Relaxed structures from a DFT study of As on Si's site next to B on Si's site in SiC (P63mc)

They can include metastable forms and reference structures, such as a clean host or a free molecule. Learned potentials proposed many of the starting structures, and made any amorphous part.

A periodic cell (AsBC80Si78), relaxed in HSE06:
160
Lattice="-6.1455 10.6444 0 7.6819 -2.6611 -10.0561 -12.2911 -5.3222 0" pbc="T T T"
Si -3.078 -5.324 -10.054
Si 7.676 -2.662 -10.052
Si -3.073 -0.003 -10.055
Si 3.074 0.003 -10.054
Si 6.14 -0.002 -10.053
Si -0.023 -5.33 -10.045
Si -1.532 -2.66 -10.048
Si 1.553 -2.643 -10.001
Si 4.593 -2.644 -10.002
Si 0.005 -0.003 -10.049
Si -4.629 2.65 -10.046
Si -1.517 2.649 -10.043
As -3.072 5.346 -10.003
Si 0.024 5.315 -10.048
C -6.16 -5.337 -8.169
C -3.076 -5.324 -8.169
C -7.681 -2.659 -8.172
C -4.607 -2.665 -8.17
C -1.518 -2.664 -8.166
C -9.219 0.001 -8.173
C -6.143 0.006 -8.172
C -3.071 0.002 -8.17
C 0.01 -0.01 -8.168
C 3.073 0.002 -8.173
C -10.776 2.657 -8.169
C -7.689 2.662 -8.171
C -4.604 2.68 -8.168
C -1.54 2.675 -8.166
C 1.538 2.662 -8.171
C -6.148 5.323 -8.17
C 0.001 5.323 -8.172
C 1.638 -2.717 -8.127
C 4.506 -2.719 -8.127
C -3.072 5.438 -8.085
Si -4.62 -6.213 -7.543
Si -6.15 -3.558 -7.543
Si -3.064 -3.549 -7.542
Si 0.047 -3.543 -7.541
Si -7.682 -0.885 -7.543
Si -4.609 -0.888 -7.543
Si -1.529 -0.889 -7.542
Si 1.56 -0.924 -7.541
Si 4.583 -0.926 -7.542
Si -9.232 1.774 -7.541
Si -6.148 1.782 -7.54
Si -3.073 1.778 -7.539
Si 0.004 1.771 -7.539
Si 3.073 1.77 -7.543
Si -7.686 4.436 -7.539
Si 1.536 4.436 -7.54
Si -4.609 4.464 -7.525
Si -1.536 4.462 -7.525
B -3.073 7.116 -7.533
Si -0.05 7.1 -7.541
C -3.074 7.096 -5.773
C -7.686 -6.209 -5.651
C -9.22 -3.547 -5.651
C -7.682 -0.885 -5.651
C -1.537 -0.886 -5.651
C 1.537 -0.885 -5.651
C -12.294 1.772 -5.651
C -3.074 1.777 -5.65
C -10.758 4.435 -5.65
C -6.145 7.095 -5.651
C -6.147 -3.548 -5.65
C -3.073 -3.548 -5.649
C -10.755 -0.886 -5.649
C -4.61 -0.886 -5.65
C -9.221 1.775 -5.65
C -6.146 1.777 -5.65
C -0.001 1.775 -5.649
C -7.684 4.435 -5.648
C -4.611 4.438 -5.646
C -1.536 4.436 -5.646
Si -3.073 5.357 -5.063
Si -4.582 7.969 -5.07
Si -1.564 7.968 -5.069
Si -6.153 -5.327 -5.035
Si -7.684 -2.661 -5.033
Si -4.61 -2.661 -5.035
Si -1.53 -2.662 -5.036
Si -12.292 0.004 -5.028
Si -9.219 0.002 -5.028
Si -6.146 0.003 -5.032
Si -3.071 0.002 -5.032
Si 0.004 -0.002 -5.031
Si 3.071 -0.003 -5.032
Si -10.762 2.659 -5.032
Si -7.685 2.661 -5.028
Si -4.609 2.666 -5.028
Si -1.536 2.664 -5.028
Si 1.536 2.662 -5.029
Si -9.221 5.321 -5.032
Si -6.145 5.327 -5.029
C -13.834 2.657 -3.162
C -3.073 5.33 -3.161
C -4.603 7.979 -3.163
C -9.22 -5.321 -3.143
C -10.756 -2.662 -3.142
C -7.683 -2.661 -3.143
C -4.609 -2.66 -3.137
C -12.29 -0.001 -3.141
C -9.216 0.001 -3.139
C -6.145 0.002 -3.144
C -3.074 0.002 -3.145
C -0.002 0 -3.142
C -10.756 2.66 -3.143
C -7.683 2.659 -3.139
C -4.61 2.661 -3.143
C -1.537 2.659 -3.141
C -12.293 5.322 -3.143
C -9.22 5.321 -3.141
C -6.146 5.322 -3.143
C -7.68 7.983 -3.145
Si -10.756 -4.437 -2.514
Si -7.685 -4.437 -2.517
Si -12.293 -1.775 -2.513
Si -9.221 -1.774 -2.514
Si -6.15 -1.769 -2.533
Si -3.066 -1.769 -2.535
Si -13.83 0.889 -2.523
Si -10.755 0.886 -2.512
Si -7.678 0.885 -2.505
Si -4.608 0.889 -2.509
Si -1.539 0.885 -2.507
Si -15.364 3.544 -2.525
Si -12.298 3.542 -2.526
Si -9.219 3.544 -2.514
Si -6.145 3.549 -2.513
Si -3.072 3.556 -2.522
Si -10.756 6.206 -2.531
Si -7.679 6.208 -2.516
Si -4.604 6.212 -2.523
Si -6.135 8.868 -2.527
C -10.759 -4.436 -0.621
C -12.293 -1.777 -0.621
C -9.22 -1.773 -0.622
C -6.168 -1.758 -0.628
C -13.825 0.888 -0.626
C -10.751 0.886 -0.62
C -7.671 0.88 -0.609
C -4.608 0.887 -0.621
C -1.547 0.88 -0.611
C -15.363 3.548 -0.628
C -12.29 3.549 -0.628
C -9.218 3.547 -0.621
C -6.145 3.548 -0.623
C -3.072 3.551 -0.628
C -13.829 6.21 -0.622
C -10.755 6.194 -0.618
C -7.681 6.21 -0.623
C -4.607 6.21 -0.628
C -9.194 8.887 -0.63
C -6.142 8.871 -0.63
Si -12.291 -0.002 0
Si -13.829 2.66 -0.003
Si -15.371 5.319 0
Si -6.139 5.32 0
Si -3.071 5.323 -0.003
Si -4.606 7.982 -0.003

A periodic cell (AsBC80Si78), relaxed in DD-r2SCAN (15.1% exact exchange):
160
Lattice="-6.1389 10.6328 0 7.6736 -2.6582 -10.0475 -12.2777 -5.3164 0" pbc="T T T"
Si -3.074 -5.318 -10.044
Si -0.023 -5.324 -10.035
Si -1.53 -2.657 -10.038
Si 7.667 -2.658 -10.042
Si 1.551 -2.64 -9.992
Si 4.588 -2.64 -9.993
Si -3.07 -0.002 -10.045
Si 0.005 -0.003 -10.039
Si 3.071 0.003 -10.044
Si 6.134 -0.002 -10.043
Si -4.624 2.647 -10.036
Si -1.515 2.646 -10.034
Si -7.681 2.655 -10.046
Si 1.541 2.657 -10.046
As -3.068 5.34 -9.994
Si 0.024 5.309 -10.038
C -6.153 -5.33 -8.161
C -3.073 -5.318 -8.161
C -7.673 -2.656 -8.164
C -4.602 -2.661 -8.162
C -1.517 -2.661 -8.159
C -9.21 0.001 -8.165
C -6.137 0.006 -8.164
C -3.068 0.002 -8.162
C 0.01 -0.009 -8.16
C 3.069 0.002 -8.165
C -10.764 2.654 -8.161
C -7.68 2.659 -8.163
C -4.6 2.676 -8.16
C -1.538 2.672 -8.158
C 1.536 2.66 -8.163
C -6.141 5.317 -8.162
C 0.001 5.317 -8.164
C 1.631 -2.711 -8.121
C 4.506 -2.712 -8.121
C -3.069 5.427 -8.078
Si -4.614 -6.206 -7.536
Si -6.143 -3.553 -7.536
Si -3.061 -3.545 -7.534
Si 0.046 -3.539 -7.533
Si -7.674 -0.884 -7.535
Si -4.604 -0.887 -7.535
Si -1.528 -0.888 -7.535
Si 1.557 -0.921 -7.533
Si 4.579 -0.924 -7.534
Si -9.222 1.773 -7.534
Si -6.142 1.779 -7.532
Si -3.07 1.776 -7.532
Si 0.004 1.769 -7.531
Si 3.07 1.768 -7.535
Si -7.678 4.431 -7.532
Si 1.534 4.431 -7.532
Si -4.605 4.458 -7.517
Si -1.534 4.456 -7.517
B -3.07 7.11 -7.525
Si -0.049 7.093 -7.533
C -3.071 7.089 -5.76
C -7.678 -6.202 -5.645
C -9.21 -3.543 -5.645
C -6.14 -3.544 -5.644
C -3.07 -3.544 -5.643
C -10.744 -0.885 -5.643
C -7.674 -0.884 -5.645
C -4.605 -0.885 -5.644
C -1.535 -0.885 -5.645
C 1.535 -0.884 -5.645
C -12.281 1.77 -5.645
C -9.211 1.773 -5.644
C -6.14 1.775 -5.644
C -3.071 1.775 -5.644
C -0.001 1.773 -5.643
C -10.746 4.43 -5.645
C -7.676 4.431 -5.642
C -4.606 4.433 -5.641
C -1.534 4.432 -5.64
C -6.139 7.087 -5.645
Si -3.069 5.351 -5.057
Si -4.578 7.961 -5.063
Si -1.562 7.96 -5.062
Si -6.146 -5.321 -5.03
Si -7.676 -2.658 -5.028
Si -4.605 -2.658 -5.03
Si -1.528 -2.659 -5.03
Si -12.279 0.004 -5.022
Si -9.209 0.002 -5.022
Si -6.14 0.003 -5.026
Si -3.068 0.002 -5.027
Si 0.004 -0.002 -5.026
Si 3.068 -0.003 -5.026
Si -10.751 2.656 -5.027
Si -7.676 2.658 -5.022
Si -4.604 2.663 -5.022
Si -1.535 2.661 -5.022
Si 1.534 2.659 -5.023
Si -9.211 5.315 -5.026
Si -6.139 5.321 -5.023
C -13.819 2.655 -3.157
C -3.069 5.324 -3.157
C -4.598 7.971 -3.158
C -9.21 -5.315 -3.139
C -10.744 -2.658 -3.138
C -7.675 -2.657 -3.139
C -4.604 -2.657 -3.133
C -12.277 -0.001 -3.138
C -9.206 0.001 -3.135
C -6.138 0.002 -3.14
C -3.07 0.002 -3.141
C -0.002 0.001 -3.138
C -10.745 2.657 -3.139
C -7.674 2.656 -3.136
C -4.605 2.659 -3.139
C -1.536 2.657 -3.137
C -12.28 5.316 -3.139
C -9.21 5.316 -3.137
C -6.14 5.316 -3.139
C -7.672 7.974 -3.142
Si -10.744 -4.432 -2.51
Si -7.677 -4.432 -2.513
Si -12.279 -1.772 -2.51
Si -9.211 -1.771 -2.511
Si -6.143 -1.767 -2.53
Si -3.063 -1.767 -2.531
Si -13.815 0.888 -2.519
Si -10.743 0.885 -2.509
Si -7.67 0.885 -2.502
Si -4.603 0.888 -2.506
Si -1.537 0.885 -2.504
Si -15.347 3.54 -2.521
Si -12.285 3.538 -2.522
Si -9.21 3.541 -2.511
Si -6.138 3.545 -2.51
Si -3.069 3.552 -2.519
Si -10.744 6.2 -2.529
Si -7.671 6.202 -2.513
Si -4.6 6.205 -2.52
Si -6.129 8.858 -2.523
C -10.747 -4.431 -0.62
C -12.28 -1.774 -0.619
C -9.209 -1.771 -0.621
C -6.162 -1.756 -0.627
C -13.81 0.887 -0.625
C -10.74 0.885 -0.618
C -7.663 0.88 -0.608
C -4.604 0.887 -0.62
C -1.545 0.879 -0.61
C -15.347 3.544 -0.626
C -12.277 3.545 -0.626
C -9.208 3.544 -0.619
C -6.139 3.545 -0.621
C -3.069 3.547 -0.626
C -13.814 6.203 -0.621
C -10.743 6.186 -0.618
C -7.673 6.203 -0.621
C -4.602 6.203 -0.626
C -9.184 8.878 -0.628
C -6.136 8.861 -0.628
Si -12.278 -0.001 0.001
Si -13.815 2.657 -0.001
Si -3.068 5.317 -0.001
Si -4.601 7.973 -0.002

A periodic cell (AsBC80Si78), relaxed in r2SCAN:
160
Lattice="-6.1557 10.662 0 7.6947 -2.6655 -10.0772 -12.3115 -5.331 0" pbc="T T T"
Si -3.083 -5.332 -10.074
Si -0.024 -5.339 -10.064
Si -4.617 -2.667 -10.076
Si -1.534 -2.664 -10.068
Si 7.688 -2.666 -10.071
Si -3.078 -0.002 -10.074
Si 0.005 -0.003 -10.069
Si 3.08 0.003 -10.073
Si 6.151 -0.002 -10.072
Si -7.702 2.662 -10.076
Si -4.637 2.654 -10.066
Si -1.519 2.653 -10.063
Si 1.545 2.664 -10.076
Si 0.025 5.324 -10.067
Si 1.555 -2.647 -10.021
Si 4.601 -2.647 -10.022
As -3.077 5.355 -10.023
C -6.17 -5.344 -8.185
C -3.081 -5.332 -8.186
C -7.694 -2.664 -8.188
C -4.615 -2.669 -8.187
C -1.521 -2.668 -8.183
C -9.235 0.001 -8.189
C -6.154 0.006 -8.188
C -3.076 0.002 -8.186
C 0.01 -0.009 -8.184
C 3.078 0.002 -8.189
C -10.793 2.662 -8.185
C -7.702 2.666 -8.187
C -4.612 2.683 -8.184
C -1.542 2.679 -8.183
C 1.54 2.667 -8.187
C -6.158 5.332 -8.186
C 0.001 5.332 -8.188
C 1.636 -2.719 -8.145
C 4.518 -2.72 -8.145
C -3.077 5.443 -8.097
Si -4.627 -6.223 -7.558
Si -6.16 -3.563 -7.558
Si -3.069 -3.554 -7.557
Si 0.046 -3.549 -7.556
Si -7.695 -0.886 -7.558
Si -4.617 -0.889 -7.558
Si -1.532 -0.89 -7.557
Si 1.561 -0.924 -7.555
Si 4.591 -0.926 -7.556
Si -9.247 1.778 -7.556
Si -6.159 1.784 -7.554
Si -3.078 1.781 -7.554
Si 0.004 1.774 -7.553
Si 3.078 1.773 -7.557
Si -7.699 4.444 -7.554
Si 1.539 4.443 -7.554
Si -0.049 7.112 -7.555
Si -4.618 4.471 -7.539
Si -1.538 4.468 -7.539
B -3.079 7.13 -7.547
C -3.079 7.108 -5.777
C -7.699 -6.219 -5.662
C -9.235 -3.553 -5.661
C -6.157 -3.554 -5.661
C -3.078 -3.553 -5.66
C -10.773 -0.887 -5.66
C -7.695 -0.886 -5.662
C -4.618 -0.887 -5.661
C -1.539 -0.887 -5.662
C 1.539 -0.887 -5.661
C -12.315 1.775 -5.662
C -9.237 1.778 -5.661
C -6.157 1.78 -5.661
C -3.079 1.78 -5.661
C -0.001 1.778 -5.66
C -10.776 4.442 -5.662
C -7.697 4.443 -5.659
C -4.619 4.445 -5.657
C -1.538 4.444 -5.656
C -6.155 7.107 -5.662
Si -3.078 5.366 -5.071
Si -4.59 7.983 -5.077
Si -1.567 7.982 -5.076
Si -6.163 -5.335 -5.044
Si -7.697 -2.665 -5.042
Si -4.617 -2.666 -5.044
Si -1.532 -2.667 -5.045
Si -12.312 0.004 -5.037
Si -9.234 0.002 -5.037
Si -6.156 0.003 -5.041
Si -3.076 0.002 -5.041
Si 0.004 -0.002 -5.04
Si 3.076 -0.003 -5.041
Si -10.78 2.663 -5.041
Si -7.697 2.666 -5.037
Si -4.616 2.671 -5.037
Si -1.539 2.668 -5.037
Si 1.538 2.666 -5.038
Si -9.236 5.33 -5.041
Si -6.156 5.336 -5.038
C -3.079 0.002 -3.151
C -13.857 2.662 -3.167
C -3.078 5.338 -3.166
C -7.693 7.996 -3.151
C -4.611 7.993 -3.167
C -9.235 -5.33 -3.149
C -10.774 -2.666 -3.148
C -7.696 -2.665 -3.149
C -4.617 -2.664 -3.143
C -12.311 -0.001 -3.147
C -9.232 0.001 -3.145
C -6.155 0.002 -3.15
C -0.002 0.001 -3.148
C -10.774 2.664 -3.149
C -7.695 2.664 -3.145
C -4.617 2.666 -3.149
C -1.54 2.664 -3.147
C -12.314 5.331 -3.149
C -9.235 5.33 -3.147
C -6.157 5.331 -3.148
Si -10.774 -4.444 -2.518
Si -7.698 -4.444 -2.521
Si -12.313 -1.777 -2.517
Si -9.237 -1.776 -2.518
Si -6.16 -1.772 -2.538
Si -3.071 -1.772 -2.539
Si -13.853 0.891 -2.526
Si -10.773 0.887 -2.516
Si -7.691 0.887 -2.509
Si -4.615 0.89 -2.513
Si -1.541 0.887 -2.511
Si -15.389 3.55 -2.528
Si -12.319 3.548 -2.529
Si -9.235 3.551 -2.518
Si -6.155 3.555 -2.517
Si -3.077 3.561 -2.526
Si -10.774 6.216 -2.537
Si -7.692 6.219 -2.52
Si -4.612 6.222 -2.527
Si -6.146 8.882 -2.53
C -10.776 -4.443 -0.622
C -12.313 -1.779 -0.621
C -9.235 -1.776 -0.623
C -6.182 -1.759 -0.63
C -13.848 0.89 -0.626
C -10.769 0.888 -0.62
C -7.685 0.883 -0.61
C -4.616 0.889 -0.622
C -1.549 0.882 -0.612
C -15.389 3.554 -0.628
C -12.311 3.554 -0.628
C -9.233 3.553 -0.621
C -6.155 3.554 -0.623
C -3.077 3.557 -0.628
C -13.853 6.22 -0.623
C -10.773 6.199 -0.622
C -7.694 6.22 -0.623
C -4.615 6.22 -0.627
C -9.206 8.904 -0.631
C -6.153 8.885 -0.63
Si -13.853 2.664 -0.001
Si -3.076 5.332 -0.001
Si -4.614 7.995 -0.001
